Relaxed structures from a DFT study of interstitial H in amorphous In-Zn oxide (In:Zn = 2:1)

They can include metastable forms and reference structures, such as a clean host or a free molecule. Learned potentials proposed many of the starting structures, and made any amorphous part.

A periodic cell (HIn48O96Zn24, charge +1), relaxed in HSE06:
169
Lattice="13.0218 0 0 0 13.0218 0 0 0 13.0218" pbc="T T T"
O 3.684 4.829 0.216
In 0.035 7.64 0.29
O 2.763 1.093 0.381
O 2.186 7.697 0.429
O 10.939 8.08 0.586
O 2.436 10.916 0.639
O 5.236 2.054 0.702
Zn 10.254 6.22 0.725
Zn 12.875 4.651 0.767
Zn 3.289 9.269 0.943
O 0.373 12.844 0.926
In 7.094 2.904 0.963
O 10.941 4.239 1.045
In 5.733 5.958 1.017
Zn 7.214 8.863 0.997
In 3.279 2.998 1.118
O 1.065 3.236 1.117
O 6.422 12.256 1.106
O 5.203 9.427 1.339
O 10.225 0.081 1.45
O 7.553 7.003 1.45
O 11.686 10.418 1.46
In 8.442 11.894 1.491
In 2.355 12.577 1.843
O 0.364 6.295 1.883
O 8.525 9.907 2.202
In 2.377 6.79 2.382
In 12.101 12.177 2.395
O 8.45 2.812 2.539
In 10.587 8.933 2.472
O 6.237 4.4 2.574
O 4.442 6.639 2.638
O 10.395 6.4 2.698
O 2.696 8.877 2.93
Zn 9.503 1.105 3.044
O 3.059 3.903 2.983
In 10.382 4.153 3.066
In 5.782 12.548 3.12
O 3.771 13.014 3.21
In 4.854 8.753 3.322
In 8.383 6.806 3.376
O 1.033 11.655 3.356
O 7.915 12.921 3.354
O 12.35 8.595 3.672
O 1.057 1.45 3.81
In 4.645 4.829 3.85
In 12.548 6.499 3.839
In 1.274 3.507 3.914
O 5.811 10.585 3.922
O 12.381 4.43 4.014
O 6.798 8.012 4.026
O 11.241 12.884 4.041
O 10.54 2.38 4.123
In 1.111 9.743 4.073
In 7.396 3.427 4.238
O 1.685 6.386 4.288
O 9.549 8.543 4.272
In 7.849 9.935 4.323
O 8.797 5.006 4.378
Zn 12.293 1.446 4.492
Zn 2.336 0.065 4.652
O 5.473 3.384 5.261
O 5.783 12.859 5.304
O 4.322 8.738 5.443
Zn 7.783 0.004 5.543
O 4.72 6.062 5.517
O 8.971 11.285 5.456
Zn 10.908 11.825 5.618
O 8.069 2.066 5.674
In 11.188 8.684 5.673
O 11.522 6.599 5.754
In 2.773 7.248 5.846
Zn 4.972 1.507 5.915
O 1.532 4.113 5.883
O 1.326 8.75 5.888
O 12.267 10.45 5.861
In 4.833 10.889 5.876
O 2.746 11.457 5.931
In 6.157 7.718 6.026
O 3.062 1.205 6.121
Zn 9.607 5.902 6.136
In 10.149 2.277 6.236
O 12.338 2.386 6.273
O 6.799 9.762 6.442
In 12.576 4.56 6.506
O 7.881 6.655 6.525
O 10.745 0.292 6.837
Zn 2.113 2.645 6.944
O 10.467 4.322 6.931
In 4.858 4.7 7.07
In 1.076 10.412 7.138
O 9.893 8.967 7.289
In 8.478 10.614 7.444
Zn 12.69 0.925 7.488
Zn 7.357 2.612 7.52
Zn 2.828 12.822 7.469
O 7.94 12.702 7.59
O 5.778 1.527 7.741
O 3.108 6.235 7.664
O 0.885 12.418 7.853
O 4.849 11.175 8.025
O 3.628 3.44 8.114
O 6.633 4.418 8.079
O 5.658 7.599 8.114
O 9.169 2.269 8.207
O 0.305 5.288 8.335
In 7.396 6.353 8.532
O 1.152 2.18 8.581
H 12.496 7.179 8.584
O 2.429 9.432 8.611
Zn 5.835 9.508 8.587
In 9.75 0.228 8.717
In 6.188 12.689 8.755
O 12.699 10.223 8.927
In 9.724 4.145 8.96
O 9.431 6.184 9.048
In 10.871 9.287 9.037
In 2.256 4.712 9.084
In 3.651 7.602 9.121
O 9.809 11.111 9.099
O 3.574 0.095 9.237
Zn 4.818 2.186 9.248
O 11.743 0.785 9.308
O 7.141 10.714 9.31
O 12.236 7.568 9.438
In 13.013 12.199 9.821
Zn 2.4 1.462 9.977
In 3.61 11.041 9.953
In 0.95 9.021 10.107
In 12.731 2.454 10.165
O 4.627 9.104 10.225
O 11.294 3.992 10.311
O 3.922 5.486 10.289
In 12.717 5.599 10.346
O 6.191 0.975 10.461
O 1.904 7.213 10.457
O 8.479 3.609 10.58
O 7.281 6.913 10.568
O 9.038 0.178 10.707
O 1.103 4.035 10.727
O 1.628 11.046 10.704
Zn 9.319 7.113 10.805
O 9.883 8.987 10.878
In 8.443 10.807 10.865
Zn 7.877 1.769 10.967
O 3.911 2.431 10.962
O 0.92 0.852 11.054
Zn 7.625 5.166 11.422
Zn 6.042 8.239 11.359
Zn 4.66 4.132 11.585
O 4.599 11.818 11.674
O 11.901 11.766 11.669
In 3.134 6.479 12.015
O 12.998 9.258 12.034
In 4.71 0.793 12.126
O 9.431 5.667 12.143
O 11.641 1.976 12.176
In 10.119 3.575 12.191
O 7.07 9.69 12.217
In 10.388 0.258 12.335
O 12.521 5.943 12.329
In 10.958 9.93 12.496
O 6.37 4.433 12.642
O 4.976 7.222 12.586
In 0.747 11.206 12.594
O 9.348 11.303 12.657
O 8.653 2.103 12.79
In 0.633 1.625 12.969
Zn 5.622 10.87 12.987

A periodic cell (HIn48O96Zn24, charge +1), relaxed in r2SCAN:
169
Lattice="13.0218 0 0 0 13.0218 0 0 0 13.0218" pbc="T T T"
In 0.569 1.621 0.011
O 3.667 4.859 0.202
In 0.034 7.526 0.214
O 2.66 1.124 0.35
O 2.234 7.694 0.397
O 10.941 7.966 0.524
O 2.505 10.964 0.635
O 5.089 2.024 0.699
Zn 12.801 4.644 0.771
Zn 9.788 6.348 0.86
Zn 3.291 9.282 0.935
O 0.338 12.812 0.941
In 6.959 2.77 1.03
Zn 7.245 8.729 0.962
O 6.42 12.312 1.015
In 3.225 3.034 1.074
O 10.837 4.381 1.071
In 5.859 5.936 1.055
O 0.949 3.215 1.29
O 5.244 9.38 1.29
In 8.428 11.766 1.334
O 10.185 0.036 1.423
O 11.694 10.363 1.428
O 7.78 6.9 1.518
O 0.375 6.264 1.873
In 2.369 12.621 1.865
O 8.58 9.764 2.041
In 2.449 6.691 2.311
In 10.599 8.854 2.438
In 12.062 12.12 2.399
O 6.211 4.307 2.515
O 4.54 6.661 2.63
O 7.448 1.733 2.793
O 10.421 6.521 2.837
O 3.006 4.08 2.898
O 2.733 8.851 2.881
Zn 9.36 0.851 3.11
In 10.462 4.271 3.124
In 5.909 12.732 3.086
O 3.813 0.048 3.229
In 4.877 8.816 3.304
O 1.044 11.68 3.365
O 8.067 12.271 3.384
In 8.444 6.828 3.712
O 12.39 8.658 3.664
O 1.01 1.414 3.796
In 1.232 3.48 3.779
In 4.658 4.844 3.84
In 12.614 6.575 3.845
O 10.339 2.361 3.947
O 5.777 10.668 3.897
O 12.368 4.486 4.046
O 6.852 8.145 4.01
In 1.196 9.749 4.032
O 11.145 12.879 4.018
O 8.65 4.784 4.067
In 7.917 10.16 4.138
In 7.279 3.234 4.222
O 1.72 6.435 4.25
O 9.585 8.692 4.317
Zn 12.192 1.458 4.386
Zn 2.323 0.052 4.656
O 5.377 3.373 5.285
O 5.871 12.913 5.296
O 4.31 8.788 5.43
O 4.757 6.099 5.502
In 11.288 8.787 5.642
O 8.995 11.255 5.617
Zn 10.889 11.862 5.649
O 8.031 1.995 5.742
Zn 7.812 12.982 5.726
O 1.52 4.106 5.768
O 11.656 6.689 5.84
In 2.792 7.28 5.819
In 4.839 10.968 5.848
Zn 4.992 1.492 5.939
O 1.315 8.773 5.869
O 12.296 10.566 5.861
O 2.751 11.49 5.943
In 6.168 7.799 5.988
O 3.087 1.179 6.116
O 12.229 2.426 6.116
In 10.085 2.377 6.18
In 12.552 4.609 6.393
O 7.94 6.688 6.397
O 6.671 9.826 6.593
O 10.691 0.355 6.808
Zn 2.204 2.692 6.802
Zn 9.865 6.442 6.831
O 10.458 4.432 6.932
In 4.806 4.705 7.061
In 1.093 10.454 7.124
O 9.927 8.745 7.293
Zn 12.587 0.927 7.373
In 8.478 10.505 7.501
Zn 2.822 12.886 7.547
Zn 7.328 2.597 7.588
O 3.097 6.211 7.639
O 7.945 12.666 7.688
O 5.761 1.499 7.784
O 0.865 12.5 7.811
O 6.616 4.412 8.032
O 3.559 3.421 8.116
O 5.641 7.588 8.066
O 4.754 11.321 8.095
O 9.163 2.274 8.197
O 0.907 2.257 8.333
H 0.615 3.205 8.306
O 0.347 4.921 8.369
In 7.335 6.336 8.453
Zn 5.767 9.558 8.522
O 2.429 9.424 8.595
In 9.743 0.211 8.723
In 9.723 4.125 8.947
O 9.448 6.217 8.886
O 12.72 10.247 8.855
In 6.231 12.68 8.864
In 10.941 9.19 9.037
In 3.658 7.644 9.054
O 9.838 11.043 9.071
Zn 4.665 2.07 9.228
In 2.35 4.792 9.214
O 11.719 0.775 9.283
O 7.116 10.666 9.329
O 3.388 0.317 9.35
O 12.209 7.658 9.705
In 0.013 12.191 9.787
In 3.567 11.08 9.95
In 0.896 8.935 10.067
In 12.648 5.716 10.185
O 4.643 9.105 10.204
Zn 2.311 1.763 10.275
In 12.576 2.4 10.275
O 11.281 4.059 10.345
O 4.064 5.485 10.292
O 1.954 7.092 10.355
O 6.233 0.94 10.54
O 7.31 6.901 10.487
O 8.474 3.628 10.577
O 9.072 0.247 10.727
O 1.301 3.596 10.665
Zn 9.346 7.109 10.732
O 1.615 11.002 10.687
In 8.45 10.696 10.849
O 9.832 8.967 10.867
Zn 7.885 1.794 11.041
O 4.015 2.471 11.022
O 0.831 0.814 11.078
Zn 6.069 8.236 11.294
Zn 7.587 5.182 11.402
Zn 4.752 4.144 11.616
O 11.922 11.725 11.637
O 4.622 11.777 11.64
In 3.219 6.515 11.993
In 4.719 0.748 12.127
O 9.407 5.729 12.102
O 0.047 9.235 12.077
O 11.584 2.019 12.238
In 10.061 3.65 12.238
O 12.914 5.762 12.208
O 7.082 9.645 12.222
In 10.439 0.195 12.324
In 11.004 9.844 12.46
O 5.118 7.166 12.571
In 0.776 11.193 12.599
O 9.405 11.255 12.576
O 6.414 4.398 12.667
O 8.611 2.205 12.896
Zn 5.619 10.831 12.988

A periodic cell (HIn48O96Zn24, charge +1), relaxed in HSE06:
169
Lattice="13.0218 0 0 0 13.0218 0 0 0 13.0218" pbc="T T T"
In 0.56 1.622 0.042
O 3.63 4.835 0.203
In 0.047 7.533 0.193
O 2.636 1.133 0.39
O 2.231 7.705 0.4
O 10.968 7.976 0.517
O 2.483 10.966 0.634
O 5.092 2.023 0.673
Zn 12.816 4.667 0.774
Zn 9.832 6.343 0.839
Zn 3.293 9.296 0.939
O 0.321 12.802 0.936
In 6.937 2.8 1.042
Zn 7.232 8.737 0.967
O 6.438 12.285 1.03
In 3.227 3.018 1.094
O 10.851 4.383 1.072
In 5.826 5.94 1.052
O 0.939 3.223 1.298
O 5.239 9.385 1.312
In 8.445 11.759 1.323
O 10.177 0.032 1.391
O 11.639 10.372 1.442
O 7.742 6.901 1.501
O 0.38 6.302 1.872
In 2.356 12.608 1.863
O 8.58 9.765 2.036
In 2.433 6.767 2.323
In 10.607 8.839 2.435
In 12.062 12.111 2.396
O 6.197 4.329 2.516
O 4.508 6.65 2.63
O 7.479 1.783 2.785
O 10.402 6.532 2.809
O 2.744 8.877 2.894
O 3.041 3.954 2.952
Zn 9.351 0.881 3.067
In 10.464 4.278 3.121
In 5.906 12.67 3.09
O 3.819 13.017 3.208
In 4.888 8.808 3.317
O 1.029 11.657 3.346
O 8.062 12.274 3.364
In 8.423 6.83 3.63
O 12.391 8.645 3.667
O 1.001 1.407 3.808
In 1.221 3.463 3.773
In 4.646 4.836 3.838
O 10.336 2.375 3.942
In 12.631 6.574 3.854
O 5.798 10.643 3.923
O 12.369 4.498 4.02
O 8.648 4.806 4.041
O 6.857 8.132 4.027
In 1.183 9.746 4.027
O 11.143 12.873 3.998
In 7.933 10.161 4.12
In 7.291 3.252 4.222
O 1.733 6.452 4.251
O 9.582 8.688 4.295
Zn 12.177 1.454 4.383
Zn 2.364 0.065 4.654
O 5.405 3.385 5.285
O 5.866 12.903 5.288
O 4.33 8.776 5.43
O 4.747 6.091 5.495
In 11.258 8.774 5.634
O 8.977 11.243 5.613
Zn 10.88 11.861 5.636
O 8.037 2.01 5.739
Zn 7.801 12.987 5.737
O 1.477 4.104 5.753
O 11.647 6.688 5.827
In 2.804 7.291 5.82
Zn 5.008 1.498 5.94
O 1.351 8.799 5.856
O 12.273 10.537 5.874
In 4.85 10.958 5.868
In 6.18 7.799 6.006
O 2.78 11.498 5.955
O 3.099 1.198 6.117
O 12.206 2.427 6.109
In 10.081 2.37 6.182
In 12.541 4.602 6.397
O 7.919 6.69 6.456
O 6.662 9.821 6.626
O 10.689 0.35 6.812
Zn 2.187 2.702 6.792
Zn 9.846 6.42 6.836
O 10.468 4.426 6.942
In 4.812 4.719 7.051
In 1.087 10.453 7.12
O 9.933 8.762 7.303
Zn 12.579 0.935 7.378
In 8.479 10.51 7.502
Zn 2.813 12.891 7.537
Zn 7.332 2.611 7.59
O 3.091 6.232 7.638
O 7.962 12.662 7.697
O 5.78 1.486 7.792
O 0.86 12.488 7.799
O 6.593 4.417 8.041
O 3.555 3.443 8.085
O 5.626 7.578 8.076
O 4.77 11.338 8.122
O 9.174 2.28 8.19
O 0.884 2.275 8.312
H 0.594 3.216 8.302
O 0.349 4.943 8.375
In 7.317 6.325 8.476
Zn 5.771 9.557 8.536
O 2.416 9.434 8.59
In 9.758 0.212 8.729
O 9.435 6.19 8.893
O 12.722 10.255 8.864
In 6.26 12.677 8.871
In 9.742 4.113 8.957
In 10.95 9.203 9.033
In 3.636 7.661 9.052
O 9.827 11.037 9.082
Zn 4.617 2.056 9.175
In 2.345 4.785 9.197
O 3.366 0.324 9.345
O 11.742 0.773 9.285
O 7.132 10.663 9.335
O 12.215 7.67 9.704
In 0.029 12.196 9.776
In 3.577 11.092 9.953
In 0.896 8.951 10.067
In 12.635 5.729 10.175
O 4.633 9.112 10.194
Zn 2.32 1.751 10.334
In 12.59 2.393 10.287
O 11.303 4.053 10.344
O 4.016 5.471 10.306
O 1.97 7.142 10.373
O 7.306 6.887 10.496
O 6.286 0.882 10.563
O 1.321 3.569 10.64
O 8.493 3.632 10.575
O 9.153 0.323 10.728
Zn 9.342 7.094 10.722
O 1.624 11.015 10.673
O 9.856 8.951 10.868
In 8.449 10.616 10.851
O 4.057 2.441 11
O 0.823 0.81 11.109
Zn 7.911 1.799 11.06
Zn 6.037 8.207 11.296
Zn 7.601 5.165 11.424
Zn 4.72 4.134 11.626
O 11.935 11.717 11.632
O 4.596 11.786 11.659
In 3.189 6.497 12.002
In 4.774 0.749 12.106
O 9.425 5.718 12.1
O 0.053 9.254 12.083
O 11.593 2.021 12.245
In 10.068 3.641 12.247
O 12.952 5.775 12.189
O 7.064 9.622 12.215
In 10.479 0.175 12.31
In 11.014 9.852 12.465
O 9.398 11.247 12.545
O 5.074 7.161 12.581
In 0.79 11.213 12.573
O 6.387 4.418 12.671
O 8.584 2.273 12.916
Zn 5.628 10.834 12.983

A periodic cell (HIn48O96Zn24, charge +1), relaxed in r2SCAN:
169
Lattice="13.0218 0 0 0 13.0218 0 0 0 13.0218" pbc="T T T"
O 3.659 4.792 0.17
In 0.013 7.575 0.314
O 2.669 1.144 0.354
O 2.207 7.65 0.461
O 5.128 2 0.59
O 10.913 8.024 0.588
O 2.511 10.937 0.65
Zn 12.767 4.661 0.765
Zn 9.861 6.336 0.852
O 0.371 12.843 0.934
In 6.997 2.744 0.962
In 5.839 5.907 1.018
Zn 7.256 8.748 0.976
Zn 3.269 9.239 0.953
In 3.305 2.998 1.107
O 10.807 4.348 1.1
O 6.44 12.285 1.061
O 0.912 3.226 1.301
O 5.216 9.367 1.285
In 8.449 11.779 1.399
O 10.197 0.073 1.453
O 7.75 6.898 1.488
O 11.681 10.412 1.477
In 2.393 12.614 1.843
O 0.385 6.25 1.963
O 8.559 9.779 2.099
In 2.424 6.694 2.408
In 12.08 12.191 2.4
O 6.17 4.266 2.457
In 10.588 8.905 2.485
O 4.518 6.638 2.617
O 7.546 1.779 2.735
O 10.432 6.51 2.846
O 2.991 4.035 2.921
O 2.706 8.82 2.951
Zn 9.384 0.873 3.147
In 5.893 12.692 3.098
O 3.811 0.109 3.208
In 10.447 4.27 3.151
In 4.885 8.794 3.295
O 1.064 11.704 3.359
In 1.111 3.401 3.545
O 8.053 12.298 3.455
In 8.433 6.828 3.631
O 12.398 8.65 3.689
O 0.948 1.378 3.799
In 4.669 4.835 3.821
In 12.592 6.571 3.906
O 5.758 10.656 3.881
O 10.372 2.376 4.023
O 8.615 4.795 4.037
O 6.844 8.116 3.992
O 11.151 12.888 4.041
O 12.362 4.475 4.095
In 1.168 9.797 4.076
In 7.281 3.223 4.194
In 7.901 10.152 4.232
O 9.575 8.676 4.347
O 1.761 6.33 4.412
Zn 12.179 1.445 4.505
Zn 2.308 0.045 4.632
O 5.393 3.38 5.261
O 5.851 12.918 5.294
H 1.886 4.915 5.407
O 4.36 8.805 5.438
O 4.777 6.114 5.471
O 9.06 11.271 5.646
O 8.039 1.993 5.725
O 1.519 4.035 5.661
In 11.275 8.802 5.668
Zn 10.93 11.88 5.683
Zn 7.812 12.979 5.715
O 12.33 10.566 5.848
In 4.86 10.947 5.842
Zn 4.948 1.508 5.909
O 11.628 6.694 5.859
In 2.845 7.392 5.879
O 1.313 8.789 5.892
O 2.747 11.471 5.912
In 6.213 7.787 5.989
O 3.037 1.199 6.082
In 10.093 2.371 6.22
O 12.306 2.465 6.222
In 12.479 4.624 6.487
O 7.915 6.643 6.456
O 6.801 9.811 6.452
O 10.757 0.387 6.832
Zn 2.135 2.646 6.913
O 10.391 4.431 6.922
Zn 9.836 6.486 6.865
In 4.856 4.752 7.039
In 1.081 10.447 7.173
O 9.937 8.739 7.32
Zn 12.685 0.995 7.478
In 8.489 10.529 7.52
Zn 2.839 12.829 7.462
Zn 7.335 2.577 7.557
O 3.111 6.203 7.613
O 5.746 1.505 7.737
O 7.927 12.682 7.695
O 0.892 12.486 7.849
O 3.618 3.44 8.033
O 4.828 11.162 8.014
O 6.601 4.382 8.095
O 5.633 7.585 8.066
O 9.154 2.273 8.211
O 0.352 5.163 8.273
O 1.15 2.219 8.526
In 7.323 6.324 8.503
O 2.425 9.405 8.625
Zn 5.802 9.493 8.562
In 9.76 0.223 8.726
In 6.147 12.673 8.816
O 9.438 6.236 8.91
O 12.701 10.266 8.883
In 9.718 4.14 8.953
In 2.269 4.667 9.109
In 3.639 7.559 9.125
In 10.931 9.185 9.079
O 9.852 11.059 9.081
O 3.574 0.077 9.242
Zn 4.817 2.242 9.214
O 11.739 0.839 9.307
O 7.119 10.661 9.328
O 12.191 7.681 9.791
In 13 12.217 9.822
Zn 2.374 1.447 9.924
In 3.571 10.978 9.929
In 0.87 8.962 10.118
In 12.725 2.53 10.156
O 4.64 9.059 10.225
O 11.286 4.08 10.309
O 3.972 5.464 10.251
In 12.727 5.735 10.254
O 1.926 7.163 10.443
O 6.199 1.019 10.47
O 7.306 6.912 10.524
O 8.471 3.64 10.572
O 9.045 0.219 10.717
O 1.089 4.065 10.738
O 1.607 11.031 10.704
Zn 9.362 7.123 10.761
O 3.867 2.449 10.888
O 9.812 8.999 10.909
In 8.443 10.745 10.867
O 0.903 0.894 11.034
Zn 7.891 1.801 10.989
Zn 6.058 8.231 11.348
Zn 7.592 5.182 11.417
Zn 4.684 4.108 11.562
O 4.63 11.767 11.62
O 11.915 11.777 11.672
In 4.652 0.758 12.019
In 3.151 6.459 12.014
O 9.402 5.725 12.117
O 0.031 9.268 12.144
O 11.633 2.044 12.198
In 10.117 3.662 12.196
O 7.072 9.66 12.24
In 10.404 0.273 12.341
O 12.634 5.87 12.32
In 10.988 9.89 12.499
O 6.376 4.361 12.612
O 5.058 7.131 12.56
In 0.777 11.205 12.617
O 9.391 11.299 12.611
O 8.67 2.171 12.837
In 0.588 1.642 12.978
Zn 5.612 10.849 13.005

A periodic cell (HIn48O96Zn24, charge +1), relaxed in HSE06:
169
Lattice="13.0218 0 0 0 13.0218 0 0 0 13.0218" pbc="T T T"
O 3.62 4.787 0.168
In 0.041 7.585 0.288
O 2.647 1.153 0.391
O 2.214 7.669 0.468
O 5.127 2.003 0.562
O 10.954 8.032 0.582
O 2.485 10.945 0.657
Zn 12.786 4.679 0.771
Zn 9.975 6.308 0.822
O 0.352 12.836 0.928
In 6.977 2.775 0.965
In 5.809 5.916 1.024
Zn 7.238 8.763 0.98
Zn 3.273 9.264 0.974
In 3.31 2.992 1.107
O 10.827 4.339 1.101
O 6.454 12.258 1.087
O 0.904 3.227 1.306
O 5.211 9.386 1.322
O 10.192 0.068 1.421
In 8.464 11.783 1.392
O 7.683 6.915 1.488
O 11.639 10.417 1.485
In 2.367 12.61 1.846
O 0.395 6.287 1.96
O 8.568 9.787 2.093
In 2.411 6.758 2.422
In 12.075 12.179 2.393
O 6.148 4.285 2.461
In 10.604 8.888 2.477
O 4.487 6.629 2.628
O 7.625 1.87 2.712
O 10.423 6.512 2.814
O 3.021 3.927 2.957
O 2.719 8.843 2.972
Zn 9.39 0.911 3.104
In 10.452 4.27 3.149
In 5.873 12.603 3.109
O 3.81 0.035 3.196
In 4.901 8.775 3.318
O 1.042 11.684 3.346
O 8.041 12.316 3.441
In 1.113 3.384 3.54
In 8.417 6.827 3.553
O 12.403 8.636 3.691
O 0.947 1.372 3.811
In 4.652 4.821 3.824
In 12.604 6.564 3.906
O 5.792 10.615 3.931
O 10.386 2.39 4.029
O 8.621 4.817 4.015
O 6.859 8.108 4.025
O 11.149 12.883 4.021
O 12.373 4.479 4.059
In 1.157 9.794 4.076
In 7.295 3.247 4.193
In 7.929 10.144 4.196
O 9.583 8.666 4.318
O 1.769 6.339 4.409
Zn 12.174 1.441 4.505
Zn 2.339 0.046 4.638
O 5.417 3.384 5.257
O 5.838 12.9 5.285
H 1.857 4.922 5.394
O 4.376 8.785 5.446
O 4.766 6.096 5.47
O 9.035 11.236 5.634
O 8.048 2.006 5.715
O 1.494 4.046 5.653
In 11.255 8.782 5.659
Zn 10.914 11.874 5.664
Zn 7.799 12.98 5.701
O 11.624 6.683 5.841
Zn 4.957 1.506 5.905
In 2.849 7.394 5.878
O 1.343 8.811 5.883
O 12.302 10.537 5.863
In 4.862 10.93 5.873
O 2.767 11.472 5.922
In 6.222 7.775 6.014
O 3.045 1.209 6.092
In 10.093 2.364 6.223
O 12.292 2.467 6.223
In 12.471 4.617 6.495
O 7.897 6.636 6.51
O 6.768 9.784 6.555
O 10.754 0.379 6.827
Zn 2.128 2.658 6.911
O 10.398 4.421 6.934
Zn 9.821 6.468 6.876
In 4.855 4.757 7.037
In 1.072 10.442 7.173
O 9.952 8.737 7.327
Zn 12.679 0.994 7.484
Zn 7.337 2.588 7.547
In 8.493 10.527 7.521
Zn 2.833 12.832 7.467
O 3.107 6.236 7.618
O 5.759 1.493 7.735
O 7.947 12.673 7.683
O 0.885 12.467 7.841
O 3.601 3.468 8.027
O 4.831 11.204 8.034
O 6.58 4.382 8.096
O 5.624 7.564 8.083
O 9.16 2.272 8.203
O 0.35 5.178 8.262
O 1.13 2.205 8.517
In 7.307 6.307 8.527
Zn 5.816 9.507 8.546
O 2.418 9.426 8.627
In 9.768 0.218 8.722
In 6.186 12.673 8.811
O 9.424 6.209 8.921
O 12.701 10.265 8.894
In 9.724 4.127 8.96
In 2.269 4.707 9.099
In 3.637 7.589 9.123
In 10.943 9.181 9.077
O 9.843 11.043 9.08
Zn 4.787 2.215 9.184
O 3.547 0.096 9.254
O 11.748 0.825 9.31
O 7.128 10.682 9.345
O 12.209 7.68 9.787
In 13.011 12.217 9.813
Zn 2.352 1.464 9.937
In 3.579 11 9.93
In 0.874 8.972 10.115
In 12.725 2.524 10.156
In 12.713 5.726 10.244
O 4.646 9.083 10.204
O 11.29 4.065 10.309
O 3.946 5.476 10.261
O 6.216 0.993 10.465
O 7.305 6.898 10.536
O 1.958 7.213 10.46
O 8.476 3.643 10.564
O 9.093 0.256 10.712
O 1.08 4.073 10.696
O 1.611 11.047 10.695
Zn 9.355 7.108 10.758
O 3.881 2.44 10.877
O 9.835 8.985 10.909
In 8.448 10.689 10.868
Zn 7.902 1.799 10.996
O 0.887 0.912 11.053
Zn 6.039 8.218 11.342
Zn 7.604 5.168 11.442
Zn 4.655 4.116 11.566
O 4.6 11.783 11.641
O 11.926 11.77 11.665
In 4.669 0.769 11.993
In 3.146 6.468 12.023
O 9.419 5.709 12.123
O 0.037 9.286 12.144
O 11.627 2.037 12.208
In 10.112 3.641 12.203
O 7.059 9.651 12.236
In 10.435 0.247 12.318
O 12.668 5.88 12.31
In 10.999 9.893 12.5
O 6.35 4.386 12.621
O 5.033 7.143 12.576
In 0.787 11.219 12.596
O 9.389 11.286 12.59
O 8.636 2.22 12.84
In 0.578 1.641 12.998
Zn 5.619 10.859 12.999
